Relaxed structures: Cu3Au(111) on V-ended V2AlC(0001) (211 MAX structure)

The metal film is strained to fit the substrate, and the learned potential PET-MAD placed it. DFT then relaxed the substrate's upper half and the film's two nearest planes, with the rest of the film rigid.

The substrate's slab alone (26 Al, 26 C and 52 V atoms), relaxed in r2SCAN+rVV10:
104
Lattice="-7.1999 -7.4824 0 2.88 -9.9765 0 0 0 30.8237" pbc="T T F"
Al -4.319 -15.797 5.5
Al -2.879 -13.303 5.5
Al -4.319 -10.809 5.5
Al -1.439 -10.809 5.5
Al 1.441 -10.809 5.5
Al -5.759 -8.315 5.5
Al -2.879 -8.315 5.5
Al 0.001 -8.315 5.5
Al -4.319 -5.821 5.5
Al -1.439 -5.821 5.5
Al 1.441 -5.821 5.5
Al -2.879 -3.327 5.5
Al 0.001 -3.327 5.5
V -4.32 -14.133 7.651
V -1.44 -14.133 7.651
V -5.76 -11.639 7.651
V -2.88 -11.639 7.651
V 0 -11.639 7.651
V -4.32 -9.145 7.651
V -1.44 -9.145 7.651
V 1.44 -9.145 7.651
V -5.76 -6.651 7.651
V -2.88 -6.651 7.651
V 0 -6.651 7.651
V -1.44 -4.157 7.651
V 0 -1.663 7.651
C -2.88 -14.965 8.779
C -4.32 -12.471 8.779
C -1.44 -12.471 8.779
C -5.76 -9.977 8.779
C -2.88 -9.977 8.779
C 0 -9.977 8.779
C -4.32 -7.482 8.779
C -1.44 -7.482 8.779
C 1.44 -7.482 8.779
C -2.88 -4.988 8.779
C 0 -4.988 8.779
C -1.44 -2.494 8.779
C 0 0 8.779
V -4.32 -15.796 9.905
V -2.88 -13.302 9.905
V -4.32 -10.808 9.905
V -1.44 -10.808 9.905
V 1.44 -10.808 9.905
V -5.76 -8.314 9.905
V -2.88 -8.314 9.905
V 0 -8.314 9.905
V -4.32 -5.82 9.905
V -1.44 -5.82 9.905
V 1.44 -5.82 9.905
V -2.88 -3.326 9.905
V 0 -3.326 9.905
Al -4.32 -14.133 12.056
Al -1.44 -14.133 12.056
Al -5.76 -11.639 12.056
Al -2.88 -11.639 12.056
Al 0 -11.639 12.056
Al -4.32 -9.145 12.056
Al -1.44 -9.145 12.056
Al 1.44 -9.145 12.056
Al -5.76 -6.651 12.056
Al -2.88 -6.651 12.056
Al 0 -6.651 12.056
Al -1.44 -4.157 12.056
Al 0 -1.663 12.056
V -4.322 -15.798 14.214
V -2.882 -13.304 14.214
V -4.322 -10.809 14.214
V -1.442 -10.809 14.214
V 1.438 -10.809 14.214
V -5.762 -8.315 14.214
V -2.882 -8.315 14.214
V -0.002 -8.315 14.214
V -4.322 -5.821 14.214
V -1.442 -5.821 14.214
V 1.438 -5.821 14.214
V -2.882 -3.327 14.214
V -0.002 -3.327 14.214
C -2.882 -14.967 15.363
C -4.322 -12.473 15.363
C -1.442 -12.473 15.363
C -5.762 -9.979 15.363
C -2.882 -9.979 15.363
C -0.002 -9.979 15.363
C -4.322 -7.484 15.363
C -1.442 -7.484 15.363
C 1.438 -7.484 15.363
C -2.882 -4.99 15.363
C -0.002 -4.99 15.363
C -1.442 -2.496 15.363
C -0.002 -0.002 15.363
V -4.322 -14.136 16.409
V -1.442 -14.136 16.409
V -5.762 -11.642 16.409
V -2.882 -11.642 16.409
V -0.002 -11.642 16.409
V -4.322 -9.148 16.409
V -1.442 -9.148 16.409
V 1.438 -9.148 16.409
V -5.762 -6.653 16.409
V -2.882 -6.653 16.409
V -0.002 -6.653 16.409
V -1.442 -4.159 16.409
V -0.002 -1.665 16.409

The strained film alone (16 Au and 48 Cu atoms), relaxed in r2SCAN+rVV10:
64
Lattice="-7.1999 -7.4824 0 2.88 -9.9765 0 0 0 30.8237" pbc="T T F"
Au -3.639 -14.34 18.633
Au -0.039 -10.599 18.633
Au -5.079 -9.352 18.633
Au -1.479 -5.611 18.633
Cu -1.867 -12.442 18.725
Cu -4.32 -11.835 18.724
Cu -2.568 -10.014 18.724
Cu 1.733 -8.701 18.725
Cu -0.72 -8.094 18.724
Cu -3.307 -7.454 18.725
Cu -5.76 -6.847 18.724
Cu 1.032 -6.273 18.724
Cu -4.008 -5.026 18.724
Cu 0.293 -3.713 18.725
Cu -2.16 -3.106 18.724
Cu -0.408 -1.284 18.724
Cu -2.562 -15.375 20.841
Cu -5.072 -14.754 20.841
Cu -3.279 -12.89 20.842
Cu 1.038 -11.634 20.841
Cu -1.472 -11.012 20.841
Cu -4.002 -10.387 20.841
Cu -6.512 -9.765 20.841
Cu 0.321 -9.149 20.842
Cu -4.719 -7.902 20.842
Cu -0.402 -6.646 20.841
Cu -2.912 -6.024 20.841
Cu -1.119 -4.161 20.842
Au -4.358 -17.249 20.852
Au -0.758 -13.508 20.852
Au -5.798 -12.261 20.852
Au -2.198 -8.52 20.852
Cu -3.995 -15.792 22.99
Cu -2.195 -13.921 22.99
Cu -4.715 -13.298 22.99
Cu -0.395 -12.051 22.99
Au -2.915 -11.427 22.99
Cu -5.435 -10.804 22.99
Cu 1.405 -10.18 22.99
Cu -1.115 -9.557 22.99
Cu -3.635 -8.933 22.99
Cu -6.155 -8.31 22.99
Au 0.685 -7.686 22.99
Cu -1.835 -7.062 22.99
Au -4.355 -6.439 22.99
Cu -0.035 -5.192 22.99
Cu -2.555 -4.568 22.99
Au -0.755 -2.698 22.99
Au -3.635 -14.337 25.136
Cu -1.835 -12.466 25.136
Cu -4.355 -11.843 25.136
Au -0.035 -10.596 25.136
Cu -2.555 -9.972 25.136
Au -5.075 -9.349 25.136
Cu 1.765 -8.725 25.136
Cu -0.755 -8.102 25.136
Cu -3.275 -7.478 25.136
Cu -5.795 -6.855 25.136
Cu 1.045 -6.231 25.136
Au -1.475 -5.608 25.136
Cu -3.995 -4.984 25.136
Cu 0.325 -3.737 25.136
Cu -2.195 -3.113 25.136
Cu -0.395 -1.243 25.136
